Relaxed surfaces of TbCoC2 (Amm2)

Miller indices refer to the conventional cell with roughly a = 3.6 Å, b = 4.5 Å, c = 6.0 Å. A slab's termination, or an adsorbate's site, needn't be the most stable one. Unless it was free, the lattice is the bulk crystal's, which may come from another functional.

A (100) slab (8 C, 4 Co and 4 Tb atoms), relaxed in RPBE:
16
Lattice="4.5309 0 0 0 6.0357 0 0 0 22.6718" pbc="T T F"
Tb 0 6.003 8.037
Co 2.265 0.68 9.455
C 0.693 1.845 9.482
C 3.838 1.845 9.482
Co 0 3.697 9.531
C 1.577 4.843 9.523
C 2.954 4.843 9.523
Tb 2.265 2.984 11.16
Tb 0 6.002 11.512
Co 2.265 0.68 13.141
C 0.688 1.825 13.149
C 3.843 1.825 13.149
Co 0 3.698 13.217
C 1.573 4.862 13.19
C 2.958 4.862 13.19
Tb 2.265 2.985 14.635

A (100) slab with C added as an adsorbate (17 C, 8 Co and 8 Tb atoms), relaxed in RPBE with the first 18 atoms held:
33
Lattice="4.5309 6.0357 0 -4.5309 6.0357 0 0 0 22.6718" pbc="T T F"
Tb 0 6.003 6.787
Tb 0 12.039 6.787
C -0.693 1.845 8.232
C 0.693 1.845 8.232
Co -2.265 6.716 8.205
Co 2.265 6.716 8.205
C -0.693 7.88 8.232
C 0.693 7.88 8.232
Co 0 3.697 8.281
C -2.954 4.843 8.273
C -1.577 4.843 8.273
C 1.577 4.843 8.273
C 2.954 4.843 8.273
Co 0 9.733 8.281
Tb -2.265 9.019 9.91
Tb 2.265 9.019 9.91
Tb 0 6.002 10.262
Tb 0 12.037 10.262
C -0.691 1.794 11.914
C 0.691 1.794 11.914
Co 0 3.656 11.884
C -2.969 4.79 11.883
C -1.579 4.815 11.865
C 1.579 4.815 11.865
C 2.969 4.79 11.883
Co -2.319 6.638 11.851
Co 2.318 6.638 11.851
Co 0 9.709 11.904
C -0.737 7.762 12.075
C 0.737 7.762 12.076
C 0 8.231 13.322
Tb -2.255 9.019 13.417
Tb 2.256 9.019 13.417

A (100) slab with CH3 added as an adsorbate (17 C, 8 Co, 3 H and 8 Tb atoms), relaxed in RPBE with the first 18 atoms held:
36
Lattice="4.5309 6.0357 0 -4.5309 6.0357 0 0 0 22.6718" pbc="T T F"
Tb 0 6.003 6.787
Tb 0 12.039 6.787
C -0.693 1.845 8.232
C 0.693 1.845 8.232
Co -2.265 6.716 8.205
Co 2.265 6.716 8.205
C -0.693 7.88 8.232
C 0.693 7.88 8.232
Co 0 3.697 8.281
C -2.954 4.843 8.273
C -1.577 4.843 8.273
C 1.577 4.843 8.273
C 2.954 4.843 8.273
Co 0 9.733 8.281
Tb -2.265 9.019 9.91
Tb 2.265 9.019 9.91
Tb 0 6.002 10.262
Tb 0 12.037 10.262
Co 2.266 6.715 11.834
C -0.689 1.835 11.868
C 0.688 1.824 11.907
Co 0.013 3.696 11.926
C -2.953 4.844 11.909
C -1.577 4.844 11.908
C 1.571 4.866 11.938
C 2.959 4.865 11.939
Co -2.265 6.715 11.894
C -0.688 7.86 11.909
C 0.689 7.871 11.87
Co -0.013 9.732 11.928
Tb -2.267 9.025 13.379
Tb 2.269 9.004 13.491
C 2.285 8.875 15.947
H 1.88 7.918 16.335
H -1.233 2.922 16.392
H 1.693 9.669 16.443

A (100) slab with CH3 added as an adsorbate (17 C, 8 Co, 3 H and 8 Tb atoms), relaxed in RPBE with the first 18 atoms held:
36
Lattice="4.5309 6.0357 0 -4.5309 6.0357 0 0 0 22.6718" pbc="T T F"
Tb 0 6.003 6.787
Tb 0 12.039 6.787
C -0.693 1.845 8.232
C 0.693 1.845 8.232
Co -2.265 6.716 8.205
Co 2.265 6.716 8.205
C -0.693 7.88 8.232
C 0.693 7.88 8.232
Co 0 3.697 8.281
C -2.954 4.843 8.273
C -1.577 4.843 8.273
C 1.577 4.843 8.273
C 2.954 4.843 8.273
Co 0 9.733 8.281
Tb -2.265 9.019 9.91
Tb 2.265 9.019 9.91
Tb 0 6.002 10.262
Tb 0 12.037 10.262
C -0.688 7.852 11.839
C 0.689 7.859 11.811
Co -0.009 9.729 11.819
C -0.689 1.85 11.938
C -2.958 4.853 11.883
C 2.961 4.866 11.903
Co -2.262 6.716 11.894
Co 2.266 6.722 11.864
C 0.689 1.845 11.966
Co 0.006 3.706 12.013
C -1.582 4.833 11.957
C 1.579 4.85 11.973
Tb -2.113 9.013 13.414
Tb 2.048 9.009 13.473
H -0.356 7.987 15.106
C 0.258 8.887 15.349
H -0.379 9.802 15.295
H 0.479 8.776 16.427
